Relaxed structures from a DFT study of C on N's site in Si2N2O (Cmc21)

They can include metastable forms, forms that only their symmetry keeps from distorting, and reference structures, such as a clean host or a free molecule. Many lattices were held, and may come from another functional. Learned potentials proposed many of the starting structures, and made any amorphous part.

A supercell with the defect (1 C, 63 N, 32 O and 64 Si atoms, net moment 1 μB), relaxed in HSE06:
160
Lattice="4.4423 8.2515 -9.7118 -4.4423 -8.2515 -9.7118 -13.327 -2.7505 0" pbc="T T T"
N -1.928 -0.675 -18.666
Si -10.473 -0.83 -16.996
Si -7.321 -0.834 -17.001
Si -1.586 -0.822 -16.985
Si -11.778 -3.586 -16.924
O -8.896 -1.155 -16.777
O -13.353 -3.908 -16.685
N -11.377 -2.066 -16.207
N -6.396 -2.073 -16.241
N -2.519 -2.062 -16.243
N -6.952 0.675 -16.247
N -1.954 0.689 -16.238
Si -7.311 -4.676 -14.567
Si -6.021 -1.927 -14.569
Si -2.879 -1.917 -14.568
Si -10.461 0.828 -14.565
Si -7.319 0.82 -14.575
Si -1.574 0.832 -14.566
Si -10.454 -4.682 -14.546
Si -11.752 -1.918 -14.542
O -8.882 -4.356 -14.315
O -4.451 -1.601 -14.322
O -8.888 1.147 -14.327
O -0.002 1.146 -14.312
N -10.833 -6.188 -13.799
N -11.375 -3.432 -13.798
N -6.388 -3.435 -13.813
N -2.494 -3.424 -13.816
N -10.834 -0.673 -13.797
N -6.948 -0.687 -13.817
N -1.955 -0.676 -13.812
N -6.387 2.059 -13.831
N -2.493 2.075 -13.812
Si -6.012 1.907 -12.163
Si -10.464 -6.332 -12.13
Si -7.319 -6.331 -12.143
Si -11.758 -3.579 -12.13
Si -6.014 -3.585 -12.141
Si -2.868 -3.573 -12.144
Si -10.456 -0.827 -12.129
Si -7.313 -0.837 -12.143
Si -1.577 -0.825 -12.141
Si -2.866 1.922 -12.142
Si -1.569 4.673 -12.142
Si 1.578 4.673 -12.137
O -8.89 -6.643 -11.893
O -13.332 -3.898 -11.897
O -4.439 -3.903 -11.903
O -8.885 -1.154 -11.892
O -4.439 1.594 -11.909
O 0.004 4.356 -11.898
N -15.262 -7.558 -11.39
N -11.38 -7.578 -11.379
N -10.843 -4.825 -11.376
N -6.936 -4.826 -11.384
N -11.38 -2.071 -11.378
N -6.39 -2.078 -11.387
N -2.501 -2.065 -11.385
N -10.829 0.681 -11.377
N -6.934 0.671 -11.392
N -1.946 0.682 -11.383
N -6.375 3.419 -11.418
N -2.485 3.428 -11.386
N 1.959 6.178 -11.382
Si -16.249 -10.101 -9.76
Si -14.892 -7.41 -9.715
Si -11.748 -7.427 -9.709
Si -6.045 -7.409 -9.719
Si -10.463 -4.671 -9.708
Si -7.323 -4.672 -9.714
Si -11.753 -1.92 -9.707
Si -6.018 -1.933 -9.714
Si -2.872 -1.919 -9.713
Si -10.452 0.831 -9.708
Si -7.306 0.81 -9.718
Si -1.57 0.827 -9.711
Si -5.983 3.531 -9.749
Si -2.849 3.576 -9.714
Si -1.563 6.33 -9.714
Si 1.585 6.333 -9.712
O -13.32 -7.101 -9.467
O -4.488 -7.002 -9.524
O -8.893 -4.333 -9.479
O -4.446 -1.605 -9.471
O -8.876 1.149 -9.472
O 0.002 1.15 -9.468
O -4.424 3.889 -9.479
O 0.01 6.657 -9.475
N -15.29 -8.913 -8.96
N -11.375 -8.935 -8.957
N -10.827 -6.183 -8.954
N -6.981 -6.185 -8.956
N -11.385 -3.43 -8.954
N -6.389 -3.44 -8.958
N -2.49 -3.423 -8.956
N -10.83 -0.677 -8.954
N -6.948 -0.698 -8.96
N -1.95 -0.678 -8.955
N -6.362 2.035 -8.968
N -2.485 2.071 -8.953
C -6.972 4.823 -8.968
N -1.936 4.822 -8.958
N 1.954 4.827 -8.955
Si -10.466 -6.331 -7.28
Si -7.328 -6.326 -7.278
Si -11.758 -3.575 -7.283
Si -6.016 -3.581 -7.286
Si -2.869 -3.578 -7.285
Si -10.458 -0.824 -7.282
Si -7.313 -0.832 -7.285
Si -1.576 -0.828 -7.283
Si -6.014 1.921 -7.284
Si -2.867 1.923 -7.283
Si -1.573 4.672 -7.284
Si 1.569 4.678 -7.286
O -8.897 -6.651 -7.02
O -13.33 -3.897 -7.042
O -4.443 -3.9 -7.047
O -8.886 -1.146 -7.037
O -4.44 1.609 -7.04
O -0.002 4.348 -7.045
N -15.279 -7.573 -6.525
N -10.838 -4.82 -6.531
N -6.942 -4.819 -6.528
N -11.382 -2.066 -6.531
N -6.39 -2.074 -6.529
N -2.496 -2.071 -6.527
N -10.829 0.69 -6.535
N -6.932 0.675 -6.53
N -1.948 0.679 -6.526
N -6.398 3.413 -6.497
N -2.495 3.431 -6.528
Si -10.46 -4.675 -4.86
Si -7.314 -4.67 -4.856
Si -11.752 -1.918 -4.858
Si -6.014 -1.922 -4.858
Si -2.868 -1.922 -4.855
Si -10.453 0.84 -4.866
Si -7.309 0.827 -4.857
Si -1.57 0.827 -4.855
O -8.887 -4.354 -4.616
O -4.441 -1.601 -4.615
O -8.881 1.158 -4.622
O 0.002 1.153 -4.616
N -11.379 -3.429 -4.107
N -6.389 -3.43 -4.101
N -2.494 -3.429 -4.097
N -10.823 -0.669 -4.118
N -6.937 -0.681 -4.101
N -1.94 -0.683 -4.101
N -2.497 2.066 -4.101
Si -11.746 -3.568 -2.431
Si -10.453 -0.811 -2.448
Si -7.311 -0.831 -2.429
Si -1.568 -0.829 -2.428
O -13.32 -3.89 -2.176
O -8.885 -1.149 -2.194
N -6.387 -2.072 -1.673
N -11.406 -2.031 -1.716
N -1.972 0.67 -1.675
